Relaxed structures from a DFT study of these cases:
- a Ge dangling bond (backed by two Si and one Ge) with added F near the interface of SiO2 on relaxed Si0.25Ge0.75(001)
- a Ge dangling bond (backed by two Si and one Ge) near the interface of SiO2 on relaxed Si0.25Ge0.75(001)

They can include metastable forms and reference structures, such as a clean host or a free molecule. Learned potentials proposed many of the starting structures, and made any amorphous part.

A periodic cell (FGe70H4O72Si66, net moment 1 μB), relaxed in r2SCAN:
213
Lattice="11.2212 0 0 0 11.2212 0 0.0683 0.5976 30.4881" pbc="T T T"
O 10.586 5.555 0.083
O 11.148 0.312 0.324
O 5.385 9.286 0.43
O 3.583 11.111 0.434
Ge 6.685 1.171 0.485
Ge 1.683 7.424 0.46
Si 4.814 4.807 0.688
Si 6.695 6.365 0.695
Si 0.98 1.478 0.794
Si 10.094 10.371 0.807
Si 9.646 4.484 0.867
Si 5.899 8.352 1.679
Si 2.767 0.37 1.806
Ge 2.93 5.813 1.835
Ge 5.68 2.929 1.914
Ge 0.112 8.644 1.941
Ge 8.358 0.188 2.011
Ge 11.061 3.03 2.083
Ge 8.323 5.742 2.299
Ge 4.184 1.59 3.306
Ge 1.486 4.397 3.278
Ge 4.314 7.261 3.26
Ge 7.07 9.789 3.267
Ge 1.591 10.022 3.304
Ge 9.882 7.26 3.395
Ge 9.724 1.595 3.502
Ge 7.03 4.184 3.571
Ge 5.596 11.249 4.616
Ge 0.049 0.135 4.736
Si 2.837 3.003 4.72
Ge 0.071 5.767 4.725
Si 2.927 8.614 4.731
Ge 5.58 5.742 4.765
Si 8.495 8.609 4.791
Si 8.45 2.933 4.979
Ge 7.002 1.413 6.098
Ge 1.453 1.603 6.118
Si 4.178 4.358 6.135
Ge 1.487 7.209 6.1
Ge 7.062 7.185 6.112
Si 4.24 9.972 6.137
Si 9.897 4.387 6.156
Si 9.866 9.97 6.155
Ge 5.577 2.877 7.422
Ge 2.865 0.17 7.535
Ge 2.821 5.751 7.548
Ge 8.522 5.82 7.501
Ge 0.047 8.589 7.541
Ge 5.653 8.612 7.529
Ge 0.035 2.982 7.554
Ge 8.479 11.344 7.56
Ge 7.551 3.843 8.473
Ge 4.173 7.253 8.938
Ge 9.912 1.516 8.991
Ge 4.224 1.6 9.005
Ge 1.434 4.36 9.001
Ge 9.847 7.208 9.004
Ge 1.469 9.973 8.981
Ge 7.064 9.97 8.994
F 6.192 4.681 9.788
Si 8.578 2.893 10.403
Si 2.844 3.015 10.399
Ge 11.217 5.743 10.406
Si 2.84 8.61 10.399
Si 8.441 8.606 10.386
Ge 0.069 11.339 10.43
Ge 5.647 11.393 10.402
Ge 5.304 6.029 10.685
Ge 1.473 1.619 11.805
Ge 7.082 1.626 11.789
Si 9.832 4.33 11.79
Ge 1.429 7.175 11.772
Ge 7.056 7.25 11.831
Si 4.24 9.984 11.761
Si 9.803 9.972 11.754
Si 4.078 4.381 11.902
Ge 11.164 8.558 13.108
Ge 0.029 3.023 13.236
Ge 5.648 3.084 13.172
Ge 8.416 5.718 13.156
Ge 5.581 8.623 13.233
Ge 2.908 11.401 13.165
Ge 8.467 11.382 13.192
Ge 2.724 5.743 13.305
Ge 1.386 9.973 14.43
Ge 4.339 1.623 14.593
Ge 9.835 1.614 14.64
Ge 9.824 7.091 14.569
Ge 7.085 9.95 14.618
Ge 6.985 4.478 14.705
Ge 4.127 7.208 14.657
Ge 1.399 4.342 14.81
Si 8.502 8.533 15.947
Si 2.655 8.615 15.936
Si 8.42 3.033 15.998
Ge 0.077 11.363 15.966
Ge 5.748 11.389 16.025
Si 2.885 2.885 16.076
Ge 11.2 5.827 16.184
Ge 5.554 5.94 16.163
Si 2.036 0.874 17.145
Si 10.304 9.524 17.118
Ge 3.763 10.386 17.052
Si 0.826 7.849 17.271
Si 7.208 1.569 17.354
Si 4.263 4.316 17.41
Si 7.051 7.405 17.448
Ge 9.87 4.217 17.528
H 10.898 3.179 18.004
O 8.418 0.916 18.29
O 7.718 6.293 18.422
O 3.291 5.097 18.527
O 6.482 8.575 18.469
H 3.964 10.033 18.521
Si 5.554 2.691 18.564
O 9.88 9.946 18.658
O 1.86 0.817 18.806
O 1.025 7.732 18.92
O 4.366 1.64 19.008
Si 8.869 5.531 19.26
Si 9.004 11.097 19.384
Si 2.924 1.607 19.741
O 0.882 5.246 19.672
Si 2.369 4.643 19.783
O 9.939 6.644 19.782
O 2.26 3.06 19.869
O 6.264 3.188 19.933
Si 0.32 6.735 19.985
Si 6.649 9.18 19.966
O 7.701 10.399 20.055
O 9.972 0.63 20.464
O 5.206 9.711 20.511
O 8.157 4.873 20.568
Si 6.713 4.284 21.012
O 5.568 5.427 21.044
O 7.142 8.019 21.005
O 3.182 1.011 21.203
O 2.968 5.135 21.19
O 3.963 7.519 21.264
O 0.666 7.193 21.489
Si 4.217 5.988 21.714
Si 4.413 8.997 21.742
Si 10.552 11.472 21.94
O 3.118 9.832 22.205
O 10.04 9.956 22.153
O 0.941 11.455 22.192
O 6.846 3.512 22.41
Si 2.549 11.346 22.385
Si 6.931 7.991 22.615
O 5.527 8.775 22.927
O 9.895 1.246 23.023
Si 0.506 6.928 23.072
O 6.901 6.472 23.155
O 4.231 5.851 23.325
O 11.021 5.506 23.369
O 8.141 8.679 23.387
Si 9.658 9.158 23.493
O 10.754 8.021 23.735
O 3.091 0.643 23.82
O 1.934 7.014 23.807
Si 6.567 3.06 23.929
O 5.181 2.251 24.065
Si 9.323 1.967 24.348
O 9.834 3.476 24.328
O 7.71 2.006 24.364
Si 3.208 6.314 24.495
Si 10.139 5.008 24.63
Si 7.181 5.932 24.664
O 6.58 4.429 24.817
O 8.783 5.865 24.84
O 9.663 10.112 24.761
Si 4.078 1.387 24.871
O 2.788 5.009 25.333
O 3.926 7.389 25.458
O 9.824 1.247 25.712
O 3.175 2.433 25.696
O 6.528 7.003 25.702
O 4.771 11.587 25.937
O 10.994 5.136 25.988
Si 10.231 10.93 25.991
O 0.624 10.791 26.099
Si 3.217 3.879 26.394
Si 5.194 7.598 26.443
O 5.229 9.164 26.867
O 4.665 4.195 27.035
Si 4.518 10.591 27.206
O 9.587 10.303 27.338
O 2.911 10.438 27.359
Si 1.43 11.034 27.489
O 2.199 3.858 27.622
Si 10.749 5.082 27.576
O 1.335 1.386 27.804
O 5.019 6.711 27.787
O 9.243 5.588 27.916
O 10.955 3.565 28.15
Si 5.251 5.154 28.191
O 6.816 4.754 28.298
O 0.596 6.105 28.251
Si 1.191 2.874 28.386
O 5.046 11.18 28.639
Si 10.303 9.753 28.68
O 0.642 10.229 28.655
O 10.345 8.154 28.854
Si 8.085 5.428 29.029
Si 0.188 7.083 29.483
O 4.536 4.935 29.624
H 7.432 2.317 29.724
O 7.55 6.828 29.7
O 1.585 2.843 29.945
O 9.494 10.387 29.92
O 8.68 4.471 30.216
Si 5.109 11.337 30.276
H 2.752 9.045 30.415

A periodic cell (FGe70H4O72Si66, net moment 1 μB), relaxed in r2SCAN:
213
Lattice="11.2212 0 0 0 11.2212 0 0.0683 0.5976 30.4881" pbc="T T T"
O 10.577 5.568 0.091
O 11.133 0.331 0.342
O 5.366 9.31 0.442
O 3.568 11.137 0.419
Ge 6.672 1.187 0.49
Ge 1.667 7.433 0.466
Si 4.79 4.827 0.699
Si 6.676 6.391 0.703
Si 0.968 1.497 0.805
Si 10.079 10.386 0.814
Si 9.634 4.501 0.874
Si 5.875 8.382 1.698
Si 2.762 0.382 1.802
Ge 5.666 2.948 1.919
Ge 2.899 5.824 1.856
Ge 0.096 8.654 1.945
Ge 8.338 0.201 2.022
Ge 11.044 3.048 2.097
Ge 8.306 5.762 2.299
Ge 4.168 1.611 3.309
Ge 1.447 4.418 3.316
Ge 4.288 7.281 3.262
Ge 7.035 9.833 3.303
Ge 1.579 10.036 3.293
Ge 9.85 7.283 3.398
Ge 9.704 1.611 3.505
Ge 7.008 4.213 3.57
Ge 0.04 0.15 4.729
Ge 5.578 0.098 4.68
Si 2.82 3.01 4.736
Si 2.906 8.635 4.734
Ge 0.014 5.798 4.762
Ge 5.562 5.772 4.772
Si 8.46 8.623 4.805
Si 8.427 2.961 4.977
Ge 1.435 1.603 6.126
Si 4.171 4.373 6.13
Ge 1.462 7.228 6.1
Ge 7.047 7.19 6.135
Si 4.225 9.981 6.145
Si 9.85 9.99 6.13
Ge 6.995 1.502 6.171
Si 9.849 4.396 6.194
Ge 5.585 2.991 7.526
Ge 2.808 5.763 7.529
Ge 11.223 8.601 7.531
Ge 2.842 0.165 7.554
Ge 0.021 2.995 7.567
Ge 8.442 5.783 7.58
Ge 5.621 8.612 7.554
Ge 8.474 11.358 7.551
Ge 4.195 1.634 8.987
Ge 9.829 1.589 8.978
Ge 7.034 4.348 8.984
Ge 1.428 4.376 8.99
Ge 4.17 7.183 8.952
Ge 9.82 7.214 9.001
Ge 1.399 9.985 8.972
Ge 7.065 10.007 8.985
Ge 5.644 0.277 10.395
Si 2.825 3.015 10.402
Si 8.468 2.986 10.383
Ge 11.198 5.743 10.401
Ge 5.596 5.768 10.392
Si 2.737 8.568 10.369
Si 8.426 8.602 10.406
Ge 11.228 11.395 10.417
F 5.46 8.755 10.57
Si 4.424 9.769 11.562
Si 9.811 9.96 11.745
Ge 1.503 1.57 11.793
Ge 7.093 1.641 11.806
Si 9.844 4.308 11.771
Si 4.214 4.365 11.772
Ge 1.411 7.143 11.77
Ge 7.052 7.161 11.816
Ge 11.176 8.549 13.117
Ge 3.007 11.293 13.066
Ge 0.046 2.98 13.219
Ge 5.652 3.062 13.189
Ge 2.83 5.723 13.21
Ge 8.456 5.692 13.165
Ge 8.474 11.361 13.188
Ge 5.604 8.55 13.31
Ge 1.441 9.955 14.395
Ge 4.333 1.572 14.56
Ge 9.853 1.582 14.635
Ge 9.842 7.079 14.572
Ge 7.107 9.921 14.63
Ge 1.461 4.331 14.728
Ge 7.013 4.453 14.702
Ge 4.138 7.161 14.686
Si 2.67 8.591 15.934
Ge 0.107 11.325 15.943
Si 2.899 2.857 16.043
Si 8.443 3.009 15.996
Si 8.525 8.517 15.963
Ge 5.764 11.38 16.017
Ge 0.037 5.811 16.148
Ge 5.577 5.897 16.174
Ge 3.783 10.364 17.045
Si 2.052 0.851 17.128
Si 10.334 9.498 17.124
Si 0.853 7.828 17.271
Si 7.228 1.552 17.355
Si 4.274 4.277 17.399
Ge 9.916 4.202 17.499
Si 7.064 7.382 17.451
H 10.933 3.16 17.987
O 8.44 0.894 18.284
O 7.743 6.27 18.416
O 3.303 5.071 18.509
O 6.491 8.544 18.478
H 3.974 10.011 18.517
Si 5.56 2.657 18.564
O 9.917 9.936 18.662
O 1.865 0.802 18.789
O 1.049 7.7 18.92
O 4.379 1.593 18.996
Si 8.896 5.499 19.242
Si 9.026 11.079 19.381
Si 2.936 1.579 19.727
O 0.902 5.217 19.678
Si 2.393 4.62 19.774
O 9.958 6.612 19.782
O 2.288 3.037 19.862
O 6.233 3.166 19.949
Si 0.339 6.707 19.983
Si 6.663 9.163 19.969
O 7.721 10.378 20.046
O 9.982 0.621 20.466
O 8.175 4.822 20.537
O 5.223 9.7 20.516
Si 6.724 4.268 21.004
O 5.6 5.432 21.044
O 7.159 8.011 21.017
O 3.185 0.984 21.192
O 3.001 5.116 21.175
O 3.978 7.511 21.267
O 0.677 7.173 21.488
Si 4.239 5.978 21.708
Si 4.425 8.989 21.745
Si 10.558 11.464 21.942
O 3.129 9.819 22.213
O 10.04 9.95 22.156
O 0.946 11.441 22.199
O 6.858 3.514 22.413
Si 2.555 11.333 22.384
Si 6.94 7.987 22.625
O 5.537 8.771 22.934
O 9.901 1.242 23.023
Si 0.514 6.918 23.07
O 6.905 6.469 23.167
O 4.239 5.836 23.32
O 11.028 5.499 23.378
O 8.148 8.674 23.403
Si 9.666 9.151 23.497
O 10.763 8.013 23.731
O 3.095 0.643 23.815
O 1.942 7.006 23.803
Si 6.572 3.059 23.929
O 5.182 2.255 24.068
Si 9.323 1.963 24.345
O 9.83 3.474 24.329
O 7.71 1.998 24.362
Si 3.218 6.307 24.487
Si 10.139 5.005 24.635
Si 7.185 5.929 24.673
O 6.587 4.424 24.825
O 8.787 5.864 24.848
O 9.682 10.104 24.766
Si 4.078 1.388 24.869
O 2.795 5.008 25.335
O 3.934 7.388 25.446
O 9.825 1.247 25.711
O 3.174 2.431 25.701
O 6.532 6.998 25.716
O 4.768 11.587 25.937
O 10.987 5.129 25.998
Si 10.236 10.933 25.993
O 0.628 10.799 26.111
Si 3.212 3.877 26.398
Si 5.192 7.598 26.441
O 5.224 9.165 26.869
O 4.654 4.191 27.053
Si 4.517 10.594 27.207
O 9.585 10.313 27.342
O 2.91 10.446 27.375
Si 1.429 11.041 27.504
O 2.183 3.862 27.62
Si 10.734 5.087 27.585
O 1.328 1.392 27.823
O 5.003 6.715 27.787
O 9.229 5.596 27.926
O 10.941 3.572 28.165
Si 5.235 5.162 28.2
O 6.8 4.763 28.315
O 0.58 6.114 28.256
Si 1.179 2.884 28.395
O 5.051 11.187 28.638
Si 10.296 9.766 28.686
O 0.637 10.236 28.668
O 10.33 8.167 28.863
Si 8.069 5.443 29.039
Si 0.175 7.095 29.486
O 4.516 4.957 29.636
H 7.425 2.335 29.733
O 7.529 6.844 29.708
O 9.485 10.407 29.923
O 1.572 2.862 29.955
O 8.665 4.489 30.227
Si 5.098 11.355 30.273
H 2.743 9.052 30.429

A periodic cell (FGe70H4O72Si66, charge +1), relaxed in r2SCAN:
213
Lattice="11.2212 0 0 0 11.2212 0 0.0683 0.5976 30.4881" pbc="T T T"
O 10.606 5.552 0.094
O 11.16 0.301 0.336
O 5.397 9.276 0.434
O 3.602 11.102 0.443
Ge 6.701 1.15 0.481
Ge 1.697 7.413 0.451
Si 4.828 4.795 0.683
Si 6.709 6.352 0.692
Si 0.996 1.468 0.789
Si 10.108 10.355 0.803
Si 9.665 4.477 0.865
Si 5.912 8.338 1.676
Si 2.781 0.36 1.807
Ge 2.943 5.802 1.828
Ge 5.698 2.914 1.904
Ge 0.129 8.63 1.936
Ge 8.37 0.165 2.008
Ge 11.084 3.022 2.082
Ge 8.338 5.731 2.298
Ge 4.2 1.587 3.306
Ge 1.511 4.388 3.282
Ge 4.323 7.248 3.258
Ge 7.082 9.77 3.273
Ge 1.606 10.005 3.301
Ge 9.89 7.254 3.392
Ge 9.745 1.575 3.483
Ge 7.041 4.171 3.561
Ge 5.601 11.234 4.61
Ge 0.063 0.118 4.727
Si 2.862 2.997 4.738
Ge 0.096 5.772 4.712
Si 2.942 8.602 4.729
Ge 5.593 5.724 4.757
Si 8.499 8.585 4.806
Si 8.472 2.915 4.95
Ge 7.044 1.374 6.069
Ge 1.468 1.582 6.108
Si 9.947 4.358 6.116
Ge 7.07 7.141 6.126
Ge 1.51 7.195 6.108
Si 4.257 9.953 6.14
Si 9.884 9.951 6.147
Si 4.222 4.349 6.16
Ge 5.619 2.805 7.411
Ge 2.872 0.156 7.531
Ge 0.066 2.975 7.543
Ge 8.581 5.768 7.476
Ge 0.053 8.576 7.54
Ge 5.658 8.587 7.545
Ge 2.849 5.75 7.571
Ge 8.487 11.31 7.553
Ge 7.396 3.981 8.612
Ge 4.226 1.585 9.01
Ge 9.863 1.562 8.958
Ge 1.438 4.366 9.003
Ge 9.848 7.197 9.006
Ge 4.095 7.338 8.972
Ge 1.415 10.023 8.978
Ge 7.056 9.964 8.996
F 6.019 5.04 9.385
Si 8.522 2.921 10.42
Si 2.845 3.016 10.394
Ge 11.223 5.751 10.409
Si 8.436 8.605 10.383
Si 2.766 8.681 10.422
Ge 5.633 11.378 10.407
Ge 11.235 11.396 10.42
Ge 5.235 6.128 10.728
Ge 1.46 1.633 11.804
Ge 7.051 1.611 11.8
Si 9.825 4.354 11.788
Ge 1.417 7.186 11.784
Ge 7.057 7.258 11.843
Si 4.218 9.996 11.777
Si 9.79 9.983 11.75
Si 4.102 4.375 11.886
Ge 11.151 8.569 13.114
Ge 11.232 3.026 13.236
Ge 5.646 3.083 13.19
Ge 8.408 5.722 13.171
Ge 5.562 8.628 13.243
Ge 2.891 11.416 13.176
Ge 8.464 11.388 13.2
Ge 2.738 5.75 13.294
Ge 1.374 9.98 14.437
Ge 4.318 1.635 14.605
Ge 9.809 7.107 14.574
Ge 7.069 9.965 14.619
Ge 9.827 1.62 14.652
Ge 6.98 4.482 14.719
Ge 4.12 7.21 14.672
Ge 1.39 4.356 14.796
Si 8.485 8.548 15.949
Si 2.644 8.622 15.941
Si 8.417 3.039 16.009
Ge 0.067 11.366 15.972
Ge 5.735 11.401 16.031
Si 2.864 2.897 16.08
Ge 11.193 5.838 16.179
Ge 5.546 5.942 16.174
Si 2.022 0.88 17.149
Si 10.29 9.529 17.125
Ge 3.753 10.393 17.056
Si 0.816 7.855 17.277
Si 7.204 1.575 17.365
Si 4.251 4.319 17.419
Ge 9.875 4.223 17.531
Si 7.044 7.413 17.454
H 10.909 3.182 17.986
O 8.417 0.915 18.286
O 7.729 6.298 18.407
O 3.287 5.108 18.53
O 6.473 8.578 18.471
H 3.959 10.036 18.523
Si 5.54 2.687 18.573
O 9.868 9.946 18.661
O 1.845 0.82 18.805
O 1.015 7.734 18.92
O 4.35 1.63 18.99
Si 8.867 5.535 19.263
Si 8.996 11.099 19.392
Si 2.914 1.606 19.742
O 0.879 5.249 19.669
Si 2.366 4.646 19.789
O 9.936 6.644 19.788
O 2.259 3.062 19.855
O 6.235 3.184 19.945
Si 0.318 6.736 19.993
Si 6.639 9.182 19.973
O 7.687 10.406 20.053
O 9.966 0.631 20.465
O 5.194 9.709 20.511
O 8.145 4.863 20.552
Si 6.703 4.283 21.018
O 5.565 5.431 21.046
O 7.139 8.021 21.004
O 3.179 1.009 21.2
O 2.967 5.129 21.195
O 3.953 7.517 21.263
O 0.671 7.193 21.493
Si 4.213 5.989 21.719
Si 4.404 8.994 21.745
Si 10.55 11.47 21.943
O 10.041 9.953 22.15
O 3.111 9.831 22.206
O 0.938 11.459 22.188
O 6.849 3.512 22.413
Si 2.545 11.346 22.387
Si 6.929 7.99 22.617
O 5.522 8.769 22.926
O 9.891 1.242 23.025
Si 0.508 6.927 23.077
O 6.908 6.47 23.153
O 4.231 5.852 23.328
O 11.028 5.501 23.368
O 8.136 8.687 23.385
Si 9.656 9.156 23.492
O 10.747 8.014 23.733
O 3.091 0.644 23.818
O 1.935 7.016 23.813
Si 6.57 3.058 23.932
O 5.183 2.25 24.066
O 9.838 3.471 24.329
O 7.711 2.004 24.369
Si 9.324 1.963 24.352
Si 3.21 6.315 24.501
Si 10.144 5.003 24.628
Si 7.189 5.93 24.662
O 6.584 4.428 24.818
O 8.79 5.861 24.84
O 9.669 10.108 24.76
Si 4.08 1.385 24.869
O 2.792 5.009 25.339
O 3.931 7.387 25.465
O 9.828 1.244 25.715
O 3.178 2.43 25.697
O 6.536 7.001 25.701
O 4.771 11.583 25.936
O 11.002 5.128 25.987
Si 10.236 10.926 25.989
O 0.629 10.786 26.101
Si 3.225 3.876 26.393
Si 5.203 7.593 26.443
O 5.241 9.159 26.87
O 4.674 4.188 27.035
Si 4.524 10.583 27.201
O 9.593 10.297 27.339
O 2.918 10.425 27.365
Si 1.438 11.024 27.489
O 2.212 3.853 27.628
Si 10.761 5.069 27.572
O 1.349 1.375 27.811
O 5.035 6.705 27.79
O 9.257 5.577 27.921
O 10.967 3.555 28.154
Si 5.262 5.147 28.186
O 6.825 4.74 28.31
O 0.607 6.092 28.253
Si 1.204 2.866 28.383
O 5.054 11.171 28.639
Si 10.311 9.744 28.674
O 0.65 10.22 28.659
O 10.353 8.145 28.858
Si 8.098 5.415 29.029
Si 0.197 7.073 29.477
O 4.546 4.93 29.624
H 7.466 2.303 29.734
O 7.567 6.816 29.706
O 1.599 2.834 29.945
O 9.505 10.373 29.922
O 8.697 4.463 30.222
Si 5.12 11.323 30.27
H 2.771 9.039 30.428

A periodic cell (FGe70H4O72Si66, charge -1), relaxed in r2SCAN:
213
Lattice="11.2212 0 0 0 11.2212 0 0.0683 0.5976 30.4881" pbc="T T T"
O 10.573 5.55 0.071
O 11.141 0.317 0.311
O 5.38 9.284 0.422
O 3.573 11.109 0.431
Ge 6.678 1.178 0.491
Ge 1.678 7.426 0.472
Si 4.813 4.807 0.693
Si 6.692 6.365 0.699
Si 0.971 1.478 0.802
Si 10.089 10.377 0.809
Si 9.639 4.481 0.871
Si 5.895 8.353 1.679
Si 2.758 0.369 1.809
Ge 2.93 5.812 1.839
Ge 5.671 2.933 1.926
Ge 0.103 8.649 1.948
Ge 8.354 0.193 2.013
Ge 11.056 3.032 2.089
Ge 8.321 5.743 2.303
Ge 4.176 1.584 3.308
Ge 1.484 4.404 3.28
Ge 4.312 7.263 3.265
Ge 7.065 9.791 3.261
Ge 1.582 10.027 3.312
Ge 9.884 7.255 3.404
Ge 9.711 1.606 3.512
Ge 7.028 4.185 3.582
Ge 5.592 11.246 4.616
Ge 0.043 0.146 4.745
Si 2.835 3.006 4.717
Ge 0.057 5.748 4.739
Si 2.917 8.615 4.737
Ge 5.578 5.749 4.776
Si 8.494 8.617 4.785
Si 8.436 2.933 5.006
Ge 6.962 1.429 6.11
Ge 1.45 1.617 6.128
Si 4.165 4.359 6.137
Ge 1.471 7.212 6.097
Ge 7.061 7.21 6.114
Si 4.228 9.976 6.137
Si 9.855 4.396 6.189
Si 9.856 9.979 6.16
Ge 2.866 0.178 7.537
Ge 5.587 2.947 7.465
Ge 2.809 5.756 7.539
Ge 8.474 5.841 7.529
Ge 0.044 8.597 7.541
Ge 5.645 8.623 7.526
Ge 8.474 0.148 7.56
Ge 11.234 2.979 7.561
Ge 7.798 3.639 8.235
Ge 4.201 7.218 8.932
Ge 9.921 1.503 9.023
Ge 4.229 1.617 8.995
Ge 1.428 4.357 8.995
Ge 9.836 7.217 8.996
Ge 1.493 9.955 8.978
Ge 7.066 9.977 8.989
F 6.304 4.641 9.902
Si 8.564 2.914 10.391
Si 2.838 3.011 10.397
Ge 11.205 5.742 10.398
Si 2.867 8.584 10.391
Si 8.44 8.609 10.386
Ge 0.088 11.312 10.433
Ge 5.649 11.406 10.397
Ge 5.354 5.961 10.651
Ge 1.472 1.613 11.803
Ge 7.092 1.639 11.782
Si 9.824 4.322 11.787
Ge 1.427 7.17 11.76
Ge 7.045 7.252 11.823
Si 4.246 9.985 11.752
Si 9.806 9.967 11.756
Si 4.072 4.379 11.896
Ge 8.415 5.723 13.147
Ge 11.165 8.552 13.105
Ge 0.029 3.025 13.229
Ge 5.643 3.081 13.165
Ge 5.584 8.625 13.227
Ge 2.91 11.399 13.159
Ge 8.463 11.383 13.184
Ge 2.721 5.742 13.296
Ge 1.387 9.971 14.425
Ge 4.342 1.62 14.591
Ge 9.834 1.614 14.63
Ge 9.824 7.087 14.566
Ge 4.126 7.209 14.647
Ge 7.089 9.948 14.617
Ge 6.983 4.479 14.694
Ge 1.402 4.338 14.804
Si 8.505 8.53 15.948
Si 2.655 8.612 15.934
Si 8.417 3.031 15.989
Ge 0.076 11.364 15.96
Ge 5.751 11.386 16.025
Si 2.886 2.882 16.073
Ge 11.204 5.825 16.179
Ge 5.553 5.941 16.155
Si 2.035 0.872 17.141
Si 10.307 9.523 17.115
Ge 3.761 10.385 17.05
Si 0.825 7.847 17.268
Si 7.207 1.571 17.35
Si 4.264 4.317 17.404
Si 7.051 7.402 17.445
Ge 9.868 4.216 17.517
H 10.889 3.18 18.012
O 8.415 0.923 18.299
O 7.71 6.295 18.435
O 3.294 5.093 18.532
O 6.482 8.573 18.473
H 3.955 10.032 18.522
Si 5.553 2.693 18.557
O 9.885 9.95 18.659
O 1.858 0.818 18.807
O 1.023 7.729 18.923
O 4.367 1.639 19.007
Si 8.868 5.524 19.253
Si 9.006 11.098 19.38
Si 2.925 1.605 19.736
O 0.884 5.241 19.681
Si 2.372 4.639 19.784
O 9.937 6.636 19.789
O 2.262 3.057 19.882
O 6.247 3.188 19.94
Si 0.318 6.731 19.983
Si 6.653 9.18 19.965
O 7.707 10.397 20.06
O 9.973 0.631 20.467
O 5.212 9.713 20.518
O 8.159 4.862 20.564
Si 6.713 4.284 21.009
O 7.144 8.021 21.01
O 5.575 5.435 21.051
O 3.184 1.007 21.201
O 2.973 5.134 21.192
O 3.963 7.522 21.268
O 0.664 7.191 21.49
Si 4.219 5.99 21.715
Si 4.416 8.999 21.744
Si 10.554 11.472 21.939
O 3.122 9.832 22.213
O 10.043 9.956 22.154
O 0.942 11.454 22.196
O 6.845 3.516 22.411
Si 2.552 11.348 22.385
Si 6.933 7.993 22.618
O 5.528 8.775 22.933
O 9.898 1.247 23.024
Si 0.504 6.926 23.071
O 6.906 6.474 23.16
O 4.231 5.853 23.327
O 11.021 5.505 23.374
O 8.14 8.686 23.392
Si 9.659 9.16 23.495
O 10.751 8.018 23.735
O 3.091 0.649 23.819
O 1.932 7.015 23.808
Si 6.568 3.063 23.928
O 5.181 2.255 24.068
Si 9.322 1.968 24.348
O 9.827 3.479 24.328
O 7.708 2.004 24.359
Si 3.207 6.315 24.496
Si 10.139 5.01 24.636
Si 7.183 5.935 24.669
O 6.586 4.43 24.819
O 8.785 5.869 24.845
O 9.67 10.116 24.759
Si 4.078 1.39 24.873
O 2.785 5.011 25.334
O 3.924 7.392 25.458
O 9.82 1.25 25.712
O 3.175 2.438 25.696
O 6.526 7.006 25.704
O 4.772 11.591 25.938
O 10.995 5.132 25.992
Si 10.233 10.933 25.993
O 0.625 10.801 26.096
Si 3.217 3.883 26.399
Si 5.191 7.6 26.446
O 5.228 9.168 26.864
O 4.665 4.202 27.031
Si 4.518 10.596 27.211
O 9.588 10.303 27.336
O 2.909 10.441 27.352
Si 1.43 11.04 27.491
O 2.2 3.861 27.626
Si 10.748 5.085 27.583
O 1.339 1.392 27.8
O 5.014 6.713 27.787
O 9.241 5.587 27.913
O 10.956 3.566 28.15
Si 5.253 5.156 28.194
O 0.596 6.11 28.25
O 6.818 4.76 28.287
Si 1.192 2.878 28.395
O 5.043 11.185 28.64
Si 10.303 9.754 28.683
O 0.641 10.234 28.651
O 10.347 8.156 28.846
Si 8.083 5.43 29.033
Si 0.189 7.086 29.49
O 4.538 4.932 29.623
H 7.408 2.317 29.715
O 7.546 6.829 29.697
O 1.584 2.844 29.949
O 9.492 10.391 29.917
O 8.676 4.469 30.213
Si 5.105 11.341 30.285
H 2.739 9.044 30.402
